Relaxed structures from a DFT study of these cases:
- an O vacancy with added S near the interface of amorphous HfO2 on amorphous In2O3
- an O vacancy near the interface of amorphous HfO2 on amorphous In2O3

They can include metastable forms and reference structures, such as a clean host or a free molecule. Learned potentials proposed many of the starting structures, and made any amorphous part.

A periodic cell (Hf40In52O157S), relaxed in r2SCAN:
250
Lattice="11 0 0 0 11 0 0 0 26.2338" pbc="T T T"
O 10.855 9.515 0.002
O 9.53 7.148 0.223
Hf 7.733 8.163 0.185
Hf 5.654 5.458 0.334
O 5.864 9.482 0.266
O 0.044 4.61 0.425
In 1.855 5.738 0.504
O 3.96 6.434 0.541
In 9.844 0.289 0.614
O 1.055 0.811 0.642
O 7.724 0.945 0.759
O 2.748 3.701 1.021
O 2.817 9.633 1.167
In 5.745 0.347 1.417
In 4.381 8.279 1.429
In 0.788 2.946 1.465
O 3.789 1.267 1.622
O 6.572 7.171 1.641
O 8.681 9.357 1.638
O 9.92 2.028 1.903
In 10.724 8.314 1.888
In 7.929 2.873 2.07
O 5.614 4.59 2.118
O 1.5 7.201 2.07
In 2.138 0.137 2.482
O 6.106 2.01 2.684
In 4.202 3.061 2.725
O 1.015 4.717 2.949
O 0.226 10.139 3.084
O 8.245 4.688 3.151
O 5.65 10.113 3.209
O 1.383 1.936 3.329
In 7.532 9.135 3.317
O 4.305 7.438 3.394
In 6.457 5.952 3.482
In 10.17 5.329 3.662
O 9.986 7.443 3.724
In 2.379 6.396 3.776
In 10.303 1.408 3.927
O 8.271 1.946 4.091
O 3.511 4.496 4.191
O 7.147 7.579 4.541
O 2.712 10.51 4.513
In 6.361 0.899 4.578
O 4.331 1.971 4.655
In 1.59 3.573 4.708
O 10.436 3.396 4.809
In 4.283 9.002 4.853
O 7.959 10.391 4.899
In 0.826 9.537 5.042
O 2.267 7.989 5.269
O 6.402 5.007 5.427
In 8.283 3.588 5.452
O 1.276 5.554 5.59
O 10.77 0.434 5.695
O 9.241 5.476 5.722
In 8.945 7.501 5.672
In 4.815 3.673 5.821
In 3.236 0.813 6.148
O 5.151 10.668 6.134
O 6.698 2.388 6.191
O 1.858 2.518 6.493
O 10.393 8.836 6.471
O 4.649 7.893 6.627
In 9.053 10.528 6.629
In 10.773 4.86 7.039
In 2.636 6.684 6.998
O 4.17 5.138 7.246
In 6 6.289 7.171
O 7.593 7.826 7.267
O 9.674 3.012 7.446
O 4.249 2.285 7.458
In 0.356 1.513 7.565
O 1.909 10.82 7.612
In 6.037 1.301 7.827
In 5.811 9.27 7.93
O 7.463 10.75 7.966
O 1.578 4.969 8.16
O 10.183 6.444 8.294
O 10.18 10.997 8.411
In 2.948 3.519 8.498
O 7.312 5.058 8.578
O 1.791 7.638 8.643
In 0.406 9.165 8.609
O 4.702 10.891 8.939
In 8.363 7.027 9.074
O 5.745 7.479 9.059
In 8.718 3.364 9.336
O 1.542 2.066 9.406
In 2.682 0.226 9.607
O 6.663 2.255 9.588
O 9.615 8.757 9.733
In 0.735 6.007 9.76
O 10.438 4.306 9.969
In 8.692 10.709 9.982
In 6.026 4.342 10.107
O 4.031 4.014 10.173
O 6.773 9.84 10.427
O 1.371 9.888 10.502
O 9.381 1.7 10.647
In 5.672 0.58 10.797
In 0.395 2.857 11.103
O 7.915 7.152 11.123
In 5.781 7.872 11.061
O 7.809 4.106 11.264
O 3.7 0.781 11.384
O 1.63 4.725 11.484
O 0.469 7.133 11.498
O 5.691 5.75 11.653
In 9.643 8.2 11.844
In 3.631 5.186 11.95
O 3.652 7.415 11.907
In 1.942 8.617 12.054
O 9.016 10.225 12.127
In 8.282 2.451 12.412
O 6.743 1.018 12.483
In 7.663 5.677 12.697
O 1.048 1.575 12.764
O 10.221 3.62 12.844
O 5.832 8.787 12.909
In 0.181 5.482 12.974
In 3.19 1.818 13.08
O 4.418 3.441 13.135
In 10.567 10.974 13.341
O 9.411 6.715 13.38
O 0.141 8.986 13.382
In 7.233 10.216 13.443
O 3.042 9.217 13.795
O 9.302 1.551 14.046
O 7.225 3.518 14.12
O 3.874 5.805 14.075
Hf 4.444 7.814 14.147
O 1.497 4.03 14.223
O 6.513 6.061 14.384
Hf 0.143 2.672 14.614
O 3.782 0.829 14.831
Hf 5.321 4.303 14.764
O 0.665 6.442 14.789
O 8.687 9.327 14.803
O 0.571 0.567 15.154
Hf 10.395 8.034 15.219
O 6.966 0.456 15.26
O 5.817 8.363 15.421
In 2.311 10.399 15.356
Hf 2.345 5.503 15.518
Hf 8.022 2.358 15.629
O 9.708 3.746 15.653
O 3.556 3.853 15.935
O 1.163 8.747 15.882
O 3.227 7.248 16.087
O 9.049 6.634 16.191
O 5.954 2.779 16.267
Hf 6.958 7.001 16.257
Hf 5.106 0.902 16.41
O 9.273 1.016 16.631
O 0.928 2.538 16.61
O 5.671 5.447 16.615
Hf 8.217 10.28 16.612
O 9.994 9.313 17.003
Hf 9.369 4.913 17.289
O 1.737 5.138 17.393
S 4.277 9.658 17.356
Hf 0.151 0.907 17.465
O 8.058 3.386 17.474
Hf 2.195 8.271 17.547
O 7.356 8.621 17.452
O 3.668 1.429 17.679
Hf 2.589 3.222 17.689
O 1.556 10.477 17.686
O 6.547 0.311 17.754
Hf 6.264 4.179 18.001
O 0.434 7.324 18.072
O 7.593 5.771 18.24
O 4.396 3.75 18.546
O 10.585 4.515 18.792
O 8.535 10.252 18.876
O 1.481 1.71 19.007
Hf 10.062 8.669 18.981
Hf 6.495 9.71 19.014
O 10.051 1.627 19.08
O 3.003 6.785 19.2
Hf 2.894 0.131 19.309
O 5.827 7.829 19.318
Hf 1.199 5.859 19.392
O 2.348 9.139 19.64
O 2.161 3.973 19.676
O 8.883 7.405 19.876
O 6.153 4.506 20.136
Hf 0.208 2.993 20.172
O 4.749 10.187 20.219
Hf 7.067 6.486 20.263
O 10.621 10.065 20.277
Hf 8.898 0.632 20.424
Hf 4.03 8.036 20.412
O 3.965 1.639 20.485
Hf 4.162 3.632 20.532
O 7.167 1.814 20.629
O 0.36 7.482 20.563
O 7.162 10.264 21.008
O 0.285 4.967 21.2
O 8.453 5.193 21.25
O 1.956 10.97 21.32
O 9.546 2.565 21.358
O 5.368 6.843 21.493
Hf 5.607 0.714 21.553
Hf 1.011 9.182 21.612
Hf 7.447 3.543 21.805
Hf 9.867 6.611 21.845
O 1.087 2.533 22.027
O 3.209 4.705 21.966
O 7.786 7.609 22.05
O 2.831 8.064 22.035
O 5.345 2.857 22.198
O 9.273 0.199 22.368
O 10.042 8.608 22.595
O 4.217 0.087 22.83
Hf 8.047 9.603 22.871
Hf 2.361 1.097 22.983
Hf 1.304 4.499 23.028
O 6.425 4.878 23.1
O 0.702 6.549 23.163
Hf 10.164 1.872 23.313
Hf 6.368 6.891 23.361
O 6.767 0.371 23.512
O 8.16 2.852 23.531
Hf 4.436 4.402 23.606
O 6.138 8.917 23.622
O 1.217 9.146 23.758
O 2.978 2.864 23.877
O 9.309 6.341 23.896
O 0.711 0.708 23.955
O 10.723 3.74 24.009
O 4.509 6.443 23.974
Hf 2.63 7.357 23.973
O 2.463 5.272 24.533
Hf 10.501 7.963 24.619
Hf 5.016 10.356 24.563
O 8.591 9.056 24.775
O 3.561 8.927 24.922
O 3.091 0.433 24.973
O 9.298 1.191 25.036
Hf 7.393 1.859 25.12
In 9.429 4.872 25.398
O 6.883 6.598 25.376
O 5.035 3.881 25.489
O 5.477 1.153 25.617
O 1.311 7.497 25.595
Hf 1.8 10.028 25.634
In 3.556 2.263 25.917
O 7.826 3.707 26.227

A periodic cell (Hf40In52O157S, charge +2), relaxed in r2SCAN:
250
Lattice="11 0 0 0 11 0 0 0 26.2338" pbc="T T T"
O 10.862 9.493 0.025
Hf 7.687 8.151 0.239
Hf 5.539 5.499 0.322
O 9.492 7.147 0.277
O 5.816 9.473 0.264
O 10.947 4.572 0.46
O 3.843 6.463 0.521
In 9.799 0.231 0.637
O 1.051 0.834 0.571
O 7.711 0.877 0.741
In 1.759 5.701 0.68
O 2.704 3.69 0.982
O 2.776 9.703 1.123
In 5.72 0.348 1.399
In 0.757 2.887 1.393
In 4.282 8.299 1.414
O 3.779 1.29 1.59
O 6.478 7.192 1.65
O 8.659 9.348 1.675
O 9.902 1.978 1.889
In 10.718 8.351 1.92
In 7.933 2.864 2.046
O 5.572 4.615 2.091
O 1.521 7.307 2.119
In 2.133 0.164 2.47
O 6.106 2.024 2.648
In 4.197 3.072 2.7
O 1.048 4.796 2.891
O 8.24 4.697 3.101
O 0.199 10.207 3.085
O 5.626 10.164 3.229
O 1.379 1.969 3.279
In 7.486 9.172 3.345
O 4.263 7.489 3.388
In 6.465 5.952 3.453
In 10.164 5.335 3.596
O 10.028 7.45 3.738
In 2.373 6.451 3.815
In 10.306 1.415 3.914
O 8.273 1.971 4.082
O 3.524 4.509 4.174
O 7.167 7.57 4.521
O 2.696 10.552 4.499
In 6.36 0.94 4.562
O 4.351 1.986 4.644
O 10.458 3.429 4.748
In 1.605 3.6 4.653
In 4.254 9.042 4.833
O 7.926 10.419 4.931
In 0.817 9.577 5.038
O 2.257 8.044 5.315
In 8.293 3.611 5.43
O 6.415 5.014 5.403
O 1.327 5.572 5.582
In 8.976 7.514 5.645
O 10.766 0.469 5.699
O 9.256 5.485 5.689
In 4.818 3.697 5.806
In 3.234 0.852 6.13
O 5.133 10.679 6.142
O 6.712 2.407 6.191
O 1.867 2.551 6.452
O 10.396 8.874 6.473
O 4.659 7.892 6.587
In 9.051 10.554 6.638
In 10.812 4.882 6.981
In 2.663 6.715 7.014
In 6.038 6.318 7.126
O 4.206 5.165 7.249
O 7.616 7.856 7.229
O 9.699 3.057 7.427
In 0.377 1.559 7.546
O 4.254 2.298 7.459
O 1.931 10.851 7.617
In 6.061 1.345 7.836
In 5.786 9.315 7.814
O 7.467 10.759 8.014
O 1.6 4.991 8.154
O 10.224 6.465 8.238
O 10.203 0.045 8.4
In 2.994 3.568 8.494
O 7.332 5.138 8.582
In 0.445 9.216 8.575
O 1.814 7.669 8.666
In 8.428 7.071 9.021
O 5.784 7.587 9.034
O 4.771 10.917 8.98
In 8.726 3.434 9.302
O 1.576 2.116 9.39
In 2.728 0.273 9.59
O 6.682 2.365 9.572
In 0.734 6.031 9.73
O 9.65 8.791 9.714
O 10.431 4.364 9.991
In 8.741 10.765 9.96
O 4.097 4.122 10.157
In 6.078 4.486 10.153
O 1.397 9.944 10.492
O 9.4 1.77 10.617
O 6.853 10.004 10.671
In 5.703 0.755 10.803
In 5.976 8.006 10.995
In 0.401 2.881 11.067
O 7.982 7.155 11.092
O 7.825 4.216 11.284
O 3.72 0.907 11.354
O 1.642 4.719 11.496
O 0.486 7.121 11.497
O 5.714 5.891 11.809
O 3.682 7.415 11.8
In 9.68 8.213 11.825
In 3.626 5.189 11.926
In 1.956 8.602 11.962
O 9.139 10.272 12.08
In 8.359 2.56 12.384
O 6.778 1.196 12.5
O 1.046 1.592 12.742
In 7.671 5.735 12.798
O 10.245 3.635 12.853
In 3.164 1.931 13.046
In 0.202 5.485 12.989
O 6.084 8.741 12.963
O 4.456 3.504 13.122
In 7.359 10.36 13.309
In 10.651 10.984 13.294
O 9.43 6.75 13.398
O 0.191 8.977 13.389
O 3.144 9.06 13.682
Hf 4.607 7.668 13.762
O 9.312 1.558 14.024
O 3.793 5.81 14.119
O 7.28 3.758 14.163
O 1.514 3.982 14.225
O 6.384 6.33 14.456
Hf 0.171 2.624 14.621
O 3.778 0.854 14.708
Hf 5.282 4.351 14.785
O 0.64 6.423 14.843
O 8.666 9.338 14.769
O 0.622 0.48 15.13
In 2.385 10.304 15.13
O 6.98 0.463 15.189
Hf 10.402 8.058 15.21
Hf 8.039 2.372 15.576
Hf 2.286 5.457 15.598
O 9.749 3.715 15.668
O 5.223 8.332 15.65
O 1.196 8.794 15.908
O 3.558 3.799 15.962
O 5.963 2.776 16.168
O 8.977 6.611 16.178
Hf 5.107 0.928 16.297
Hf 6.949 6.948 16.382
O 3.111 6.988 16.505
O 9.281 1.008 16.601
O 0.96 2.403 16.579
S 4.447 9.401 16.629
Hf 8.199 10.289 16.581
O 5.619 5.398 16.654
O 9.928 9.222 16.99
Hf 9.366 4.88 17.269
O 7.147 8.669 17.328
O 8.031 3.38 17.445
O 1.583 4.9 17.405
Hf 0.153 0.797 17.47
O 6.515 0.284 17.643
O 3.583 0.995 17.588
Hf 2.179 8.268 17.618
Hf 2.559 3.107 17.682
Hf 6.225 4.094 18.005
O 0.467 7.275 18.103
O 1.317 10.258 18.102
O 7.536 5.788 18.178
O 4.44 3.32 18.549
O 10.484 4.439 18.827
O 8.518 10.215 18.844
O 1.488 1.679 18.962
Hf 10.112 8.683 19.01
O 10.073 1.514 19.078
Hf 6.473 9.791 19.051
Hf 1.112 5.754 19.404
O 2.983 6.459 19.392
O 5.781 7.937 19.449
O 3.078 9.062 19.366
Hf 2.862 0.122 19.46
O 2.138 3.897 19.659
O 8.915 7.372 19.809
O 4.915 10.785 19.896
O 6.096 4.529 20.052
Hf 0.186 2.919 20.159
Hf 7.083 6.486 20.233
O 10.495 10.006 20.444
Hf 8.9 0.573 20.461
Hf 4.099 3.615 20.538
O 7.186 1.815 20.61
O 0.386 7.511 20.596
Hf 3.969 7.647 20.556
O 3.607 1.691 20.841
O 7.15 10.247 21.024
O 0.254 4.932 21.186
O 8.418 5.179 21.232
O 9.551 2.496 21.349
O 1.909 10.75 21.288
O 5.446 6.656 21.537
Hf 5.619 0.776 21.566
Hf 7.457 3.513 21.824
Hf 0.85 9.106 21.837
O 3.208 4.753 21.927
Hf 9.843 6.569 21.882
O 1.059 2.482 22.001
O 7.79 7.595 22.012
O 5.372 2.862 22.131
O 2.733 8.02 22.092
O 9.236 0.168 22.422
O 9.983 8.547 22.69
O 4.236 10.918 22.739
Hf 2.464 1.082 22.847
Hf 8.004 9.575 22.905
Hf 1.304 4.46 23.016
O 6.455 4.799 23.175
O 0.612 6.481 23.184
Hf 10.211 1.801 23.307
Hf 6.484 6.808 23.413
O 6.747 0.329 23.505
O 8.19 2.795 23.513
Hf 4.426 4.426 23.6
O 6.13 8.841 23.632
O 0.788 0.595 23.829
O 2.993 2.848 23.795
O 9.176 6.28 23.898
O 1.142 9.028 23.893
O 10.745 3.681 24.013
O 4.565 6.447 24.012
Hf 2.608 7.304 24.081
O 2.499 5.229 24.467
Hf 5.01 10.309 24.551
Hf 10.444 7.877 24.728
O 8.542 9.021 24.817
O 3.128 0.461 24.87
O 9.348 1.15 25.04
O 3.504 8.927 24.952
Hf 7.419 1.797 25.116
In 9.39 4.764 25.355
O 6.885 6.555 25.435
O 4.988 3.891 25.486
O 5.48 1.134 25.586
O 1.224 7.291 25.632
Hf 1.767 10.14 25.588
In 3.561 2.27 25.874
O 7.832 3.602 26.198

A periodic cell (Hf40In52O157S, charge +3, net moment 1 μB), relaxed in r2SCAN:
250
Lattice="11 0 0 0 11 0 0 0 26.2338" pbc="T T T"
O 7.793 3.744 0.02
O 9.566 7.192 0.303
Hf 7.736 8.144 0.251
O 5.831 9.424 0.299
O 0.092 4.572 0.407
Hf 5.782 5.383 0.353
In 1.92 5.683 0.481
O 4.05 6.347 0.458
In 9.818 0.282 0.634
O 1.055 0.821 0.612
O 7.708 0.96 0.736
O 2.777 3.681 0.991
O 2.795 9.67 1.108
In 4.246 8.211 1.338
In 5.744 0.307 1.438
In 0.81 2.915 1.454
O 3.798 1.259 1.608
O 6.675 7.022 1.602
O 8.668 9.406 1.65
O 9.923 2.017 1.916
In 10.794 8.301 1.893
O 1.631 7.212 2.004
In 7.925 2.846 2.096
O 5.644 4.532 2.134
In 2.146 0.139 2.476
O 6.119 1.965 2.7
In 4.227 3.029 2.735
O 1.028 4.723 2.924
O 0.254 10.125 3.056
O 8.255 4.657 3.174
O 1.391 1.937 3.318
O 4.354 7.435 3.331
O 5.676 10.143 3.277
In 7.57 9.198 3.363
In 6.457 5.954 3.478
In 10.181 5.332 3.639
In 2.412 6.384 3.746
O 10.087 7.452 3.733
In 10.321 1.44 3.956
O 8.284 1.943 4.116
O 3.539 4.489 4.177
O 7.206 7.579 4.497
O 2.722 10.523 4.509
In 6.366 0.91 4.62
O 4.357 1.968 4.681
In 1.623 3.577 4.685
In 4.292 9.009 4.799
O 10.466 3.42 4.853
In 0.83 9.529 5.018
O 7.941 10.402 4.99
O 2.296 7.995 5.214
In 8.255 3.626 5.412
O 6.397 5.015 5.422
O 1.317 5.569 5.554
O 10.786 0.431 5.7
O 9.233 5.494 5.676
In 8.978 7.519 5.666
In 4.821 3.674 5.84
In 3.241 0.817 6.158
O 6.721 2.397 6.233
O 5.14 10.662 6.181
O 1.89 2.523 6.468
O 10.417 8.854 6.484
O 4.643 7.884 6.595
In 9.064 10.539 6.683
In 10.791 4.858 6.934
In 2.647 6.697 6.952
In 6.013 6.316 7.146
O 7.578 7.857 7.216
O 4.185 5.16 7.254
O 4.261 2.287 7.492
O 9.729 3.058 7.507
In 0.379 1.553 7.55
O 1.937 10.845 7.655
In 5.75 9.316 7.844
In 6.067 1.351 7.902
O 1.563 4.951 8.119
O 7.458 10.742 8.08
O 10.112 6.375 8.255
O 10.194 0.058 8.423
In 2.985 3.565 8.507
O 7.31 5.13 8.585
O 1.769 7.65 8.584
In 0.462 9.254 8.571
In 8.331 7.095 9.04
O 5.83 7.634 9.108
O 4.77 10.931 9.054
In 8.78 3.507 9.346
O 1.564 2.111 9.392
In 2.734 0.297 9.639
O 6.686 2.341 9.646
In 0.707 6.039 9.646
O 9.606 8.811 9.659
In 8.674 10.785 9.976
In 6.079 4.44 10.145
O 4.095 4.109 10.155
O 10.446 4.413 10.182
O 1.421 9.915 10.478
O 9.397 1.775 10.622
In 5.637 0.81 10.907
O 6.776 10.03 10.862
In 0.424 2.806 11.08
O 7.92 7.219 11.133
In 5.861 8.019 11.124
O 7.845 4.236 11.296
O 3.653 0.995 11.437
O 0.504 7.12 11.408
O 1.719 4.664 11.497
O 5.713 5.856 11.738
In 9.685 8.226 11.715
In 3.676 5.194 11.936
O 3.706 7.465 11.97
In 1.955 8.618 11.988
O 9.082 10.258 12.085
In 8.357 2.562 12.372
O 6.756 1.232 12.594
O 0.991 1.509 12.748
In 0.173 5.434 12.761
In 7.608 5.767 12.795
O 10.28 3.594 12.887
In 3.076 2.052 13.15
O 4.54 3.492 13.162
O 5.936 8.745 13.151
O 9.433 6.742 13.312
O 0.16 8.941 13.257
In 7.295 10.333 13.293
In 10.567 10.95 13.318
O 3.026 9.152 13.805
O 9.273 1.571 14.019
O 3.837 5.789 14.093
Hf 4.426 7.748 14.061
O 1.695 3.765 14.191
O 7.301 3.834 14.163
O 6.395 6.358 14.526
Hf 0.166 2.6 14.625
O 0.679 6.271 14.618
O 3.682 0.862 14.8
Hf 5.335 4.382 14.798
O 8.805 9.382 14.844
Hf 10.339 7.856 14.942
O 0.482 0.499 15.135
O 6.994 0.498 15.259
In 2.212 10.362 15.254
Hf 8.053 2.43 15.543
Hf 2.298 5.394 15.487
O 9.789 3.752 15.638
O 0.937 8.669 15.803
O 5.416 8.422 15.866
O 3.602 3.814 15.971
O 9.035 6.588 16.112
O 3.07 7.2 16.116
Hf 5.083 0.975 16.246
O 5.995 2.785 16.204
Hf 7.019 6.931 16.466
O 9.269 1.153 16.608
O 0.981 2.396 16.6
Hf 8.255 10.391 16.602
O 5.65 5.417 16.707
S 4.496 9.366 16.778
Hf 9.435 4.874 17.259
O 1.631 5.004 17.338
O 7.55 8.625 17.336
O 10.194 9.82 17.31
O 8.073 3.404 17.43
O 1.879 10.405 17.449
Hf 0.129 0.73 17.457
Hf 1.968 8.221 17.491
O 6.267 10.896 17.622
O 3.773 1.186 17.705
Hf 2.595 3.115 17.658
Hf 6.292 4.145 18.039
O 0.249 7.263 18.047
O 7.679 5.783 18.206
O 4.457 3.512 18.533
O 10.555 4.43 18.815
O 8.39 10.49 18.824
O 1.505 1.569 18.987
O 5.683 7.636 19.032
Hf 9.912 8.707 18.997
O 10.096 1.562 19.082
O 2.847 6.75 19.111
Hf 6.614 9.48 19.123
Hf 2.886 0.099 19.389
Hf 1.105 5.782 19.375
O 2.295 9.12 19.482
O 2.163 3.893 19.608
O 8.21 8.033 19.722
O 4.734 10.039 20.013
O 6.116 4.535 20.114
Hf 0.235 2.914 20.157
Hf 7.004 6.528 20.326
Hf 3.946 7.995 20.28
O 10.531 10.025 20.291
Hf 8.877 0.666 20.433
Hf 4.177 3.542 20.517
O 0.043 7.421 20.5
O 3.909 1.546 20.606
O 7.156 1.835 20.585
O 8.516 5.221 21.096
O 7.135 10.248 21.067
O 0.336 4.893 21.194
O 1.903 10.854 21.319
O 9.55 2.554 21.353
O 5.4 7.104 21.436
Hf 5.666 0.703 21.627
Hf 0.915 9.098 21.645
Hf 7.488 3.564 21.764
O 3.261 4.69 21.886
O 2.712 8 21.909
O 1.115 2.458 21.989
Hf 9.911 6.462 22.033
O 7.876 7.482 22.127
O 5.399 2.836 22.182
O 9.286 0.175 22.382
O 10.047 8.538 22.656
O 4.224 10.958 22.779
Hf 2.402 1.046 22.936
O 6.422 4.971 22.917
Hf 8.111 9.562 22.891
Hf 1.382 4.409 23.003
O 0.76 6.48 23.097
Hf 10.181 1.836 23.325
Hf 6.343 6.951 23.401
O 6.75 0.44 23.488
O 8.153 2.915 23.524
Hf 4.468 4.411 23.562
O 6.194 8.961 23.614
O 3.004 2.85 23.796
O 4.479 6.464 23.838
O 1.208 9.116 23.752
O 0.747 0.682 23.945
Hf 2.604 7.34 23.925
O 10.763 3.711 23.966
O 9.399 6.281 24.022
O 2.522 5.235 24.487
Hf 5.015 10.333 24.576
Hf 10.501 7.966 24.721
O 8.594 9.046 24.805
O 3.123 0.458 24.919
O 3.546 8.918 24.891
O 9.294 1.231 25.043
Hf 7.367 1.885 25.117
O 6.898 6.604 25.336
O 5.129 3.844 25.401
In 9.472 4.758 25.424
O 5.482 1.113 25.624
O 1.314 7.41 25.565
Hf 1.786 10.099 25.594
In 3.6 2.272 25.89
O 10.875 9.524 26.23

A periodic cell (Hf40In52O157S, charge +3, net moment 1 μB), relaxed in r2SCAN:
250
Lattice="11 0 0 0 11 0 0 0 26.2338" pbc="T T T"
O 10.854 9.475 0.028
Hf 7.694 8.145 0.217
Hf 5.556 5.481 0.345
O 9.5 7.151 0.287
O 5.832 9.478 0.257
O 10.972 4.539 0.464
In 1.823 5.622 0.526
In 9.776 0.206 0.608
O 1.058 0.777 0.576
O 3.864 6.448 0.572
O 7.713 0.879 0.722
O 2.7 3.644 0.99
O 2.708 9.562 1.201
In 0.75 2.802 1.296
In 5.747 0.343 1.398
In 4.37 8.3 1.433
O 3.785 1.239 1.592
O 6.472 7.209 1.662
O 8.633 9.357 1.674
O 9.895 1.945 1.868
In 10.644 8.366 1.92
In 7.938 2.879 2.044
O 5.569 4.6 2.116
O 1.454 7.187 2.115
In 2.135 0.146 2.48
O 6.116 2.012 2.646
In 4.191 3.039 2.707
O 1.084 5.051 2.877
O 8.264 4.761 2.976
O 0.206 10.191 3.085
O 1.394 2.029 3.23
O 5.615 10.144 3.218
O 4.253 7.514 3.416
In 7.474 9.158 3.359
In 6.511 5.927 3.457
In 10.136 5.373 3.599
O 10.017 7.487 3.754
In 10.305 1.432 3.894
In 2.454 6.454 3.892
O 8.278 2.032 4.097
O 3.511 4.486 4.182
O 7.169 7.556 4.536
O 2.674 10.566 4.512
In 6.362 0.949 4.567
O 4.357 1.978 4.647
O 10.486 3.468 4.628
In 1.598 3.621 4.67
In 4.248 9.062 4.87
O 7.919 10.446 4.916
In 0.797 9.589 5.06
O 2.248 8.056 5.334
O 6.443 4.983 5.407
In 8.322 3.582 5.531
O 1.33 5.571 5.615
O 10.733 0.487 5.685
O 9.275 5.479 5.686
In 8.966 7.509 5.685
In 4.83 3.683 5.818
In 3.22 0.854 6.146
O 6.711 2.372 6.223
O 5.117 10.667 6.158
O 1.841 2.555 6.454
O 10.371 8.889 6.486
O 4.638 7.884 6.629
In 9.014 10.565 6.648
In 10.805 4.934 7.049
In 6.033 6.303 7.135
In 2.665 6.732 7.059
O 4.206 5.159 7.244
O 7.586 7.847 7.237
O 9.668 3.081 7.373
In 0.359 1.547 7.549
O 4.235 2.296 7.457
O 1.9 10.852 7.611
In 6.024 1.318 7.861
In 5.757 9.292 7.873
O 7.434 10.732 8.047
O 1.611 5.032 8.177
O 10.167 6.508 8.289
O 10.156 0.059 8.403
In 2.967 3.563 8.496
O 7.316 5.114 8.572
In 0.38 9.212 8.602
O 1.784 7.695 8.688
O 4.734 10.905 8.998
In 8.333 7.092 9.08
O 5.831 7.578 9.102
In 8.709 3.421 9.302
O 1.553 2.108 9.38
In 2.69 0.264 9.6
O 6.667 2.332 9.588
O 9.583 8.812 9.736
In 0.716 6.049 9.758
O 10.46 4.319 9.892
In 8.674 10.767 9.99
In 6.057 4.439 10.139
O 4.066 4.073 10.163
O 1.342 9.954 10.503
O 9.376 1.763 10.622
In 5.657 0.739 10.841
O 6.784 9.975 10.757
In 0.395 2.889 11.064
In 5.831 7.966 11.111
O 7.913 7.193 11.159
O 7.841 4.218 11.263
O 3.674 0.886 11.376
O 1.619 4.751 11.482
O 0.442 7.147 11.506
O 5.692 5.818 11.735
In 9.627 8.234 11.846
In 3.623 5.194 11.921
O 3.653 7.434 11.904
In 1.92 8.63 11.985
O 9.066 10.29 12.116
In 8.319 2.555 12.381
O 6.737 1.192 12.532
O 1.038 1.604 12.74
O 10.242 3.649 12.83
In 7.625 5.741 12.794
In 0.173 5.506 12.98
In 3.164 1.931 13.068
O 4.474 3.483 13.129
O 5.888 8.739 13.072
In 10.617 0.017 13.266
In 7.256 10.309 13.318
O 9.402 6.753 13.418
O 0.116 8.997 13.372
O 3.031 9.174 13.724
O 9.301 1.597 14.018
Hf 4.395 7.736 14.028
O 7.281 3.773 14.149
O 3.784 5.776 14.057
O 1.528 3.99 14.201
O 6.357 6.333 14.467
Hf 0.151 2.656 14.6
O 3.76 0.888 14.778
Hf 5.297 4.368 14.773
O 0.613 6.402 14.849
O 8.596 9.293 14.805
O 0.559 0.546 15.119
O 6.989 0.485 15.206
Hf 10.362 8.053 15.174
In 2.323 10.419 15.22
Hf 2.291 5.435 15.541
Hf 8.048 2.395 15.576
O 9.75 3.751 15.657
O 5.397 8.469 15.719
O 1.149 8.797 15.815
O 3.57 3.807 15.945
O 3.174 7.168 16.105
O 5.986 2.817 16.184
O 9.007 6.63 16.205
Hf 5.148 0.967 16.317
Hf 6.979 6.978 16.376
O 9.289 1.039 16.595
O 0.96 2.467 16.586
Hf 8.218 10.312 16.589
O 5.63 5.444 16.663
S 4.534 9.441 16.734
O 9.992 9.305 17.001
Hf 9.377 4.891 17.277
Hf 0.174 0.832 17.432
O 1.737 5.028 17.423
Hf 2.199 8.315 17.444
O 7.258 8.658 17.4
O 8.052 3.395 17.457
O 6.56 0.307 17.673
O 3.712 1.153 17.674
Hf 2.599 3.131 17.689
O 1.644 10.41 17.706
Hf 6.25 4.141 18.009
O 0.554 7.34 18.107
O 7.56 5.808 18.192
O 4.439 3.476 18.552
O 10.565 4.479 18.789
O 8.543 10.225 18.872
O 1.49 1.658 18.957
Hf 10.097 8.655 18.991
Hf 6.502 9.785 19.046
O 10.08 1.547 19.058
O 2.913 9.033 19.332
Hf 2.891 0.125 19.415
Hf 1.185 5.79 19.414
O 5.794 7.926 19.425
O 3.101 6.378 19.47
O 2.137 3.885 19.666
O 8.931 7.359 19.85
O 4.884 10.671 19.931
Hf 0.204 2.937 20.145
O 6.139 4.534 20.083
Hf 7.086 6.489 20.253
O 10.636 10.012 20.311
Hf 8.9 0.609 20.43
Hf 4.112 3.657 20.54
Hf 3.995 7.714 20.521
O 7.189 1.817 20.6
O 0.405 7.483 20.598
O 3.684 1.706 20.771
O 7.153 10.254 21.024
O 0.275 4.933 21.19
O 8.438 5.183 21.244
O 9.559 2.517 21.338
O 1.961 10.773 21.279
Hf 5.611 0.779 21.544
O 5.44 6.69 21.543
Hf 7.464 3.523 21.817
Hf 0.893 9.112 21.79
Hf 9.867 6.566 21.87
O 1.075 2.483 21.995
O 3.202 4.735 21.976
O 7.795 7.594 22.033
O 5.379 2.871 22.146
O 2.758 8.043 22.08
O 9.284 0.147 22.361
O 10.012 8.554 22.653
O 4.248 10.954 22.755
Hf 2.453 1.075 22.86
Hf 8.019 9.58 22.888
Hf 1.312 4.453 23.019
O 6.465 4.807 23.182
O 0.651 6.482 23.191
Hf 10.216 1.8 23.284
Hf 6.46 6.82 23.411
O 6.772 0.33 23.502
O 8.204 2.798 23.506
Hf 4.448 4.399 23.614
O 6.139 8.849 23.638
O 0.784 0.601 23.823
O 3.007 2.829 23.822
O 9.227 6.281 23.913
O 1.158 9.034 23.873
O 10.759 3.666 24.023
O 4.55 6.428 24.012
Hf 2.619 7.305 24.049
O 2.48 5.22 24.524
Hf 5.017 10.311 24.544
Hf 10.461 7.878 24.706
O 8.563 9.015 24.804
O 3.117 0.415 24.903
O 9.348 1.13 25.013
O 3.525 8.904 24.96
Hf 7.423 1.791 25.093
In 9.399 4.751 25.354
O 6.881 6.554 25.438
O 4.987 3.886 25.51
O 5.482 1.132 25.578
O 1.258 7.335 25.645
Hf 1.786 10.063 25.613
In 3.58 2.234 25.875
O 7.836 3.6 26.19
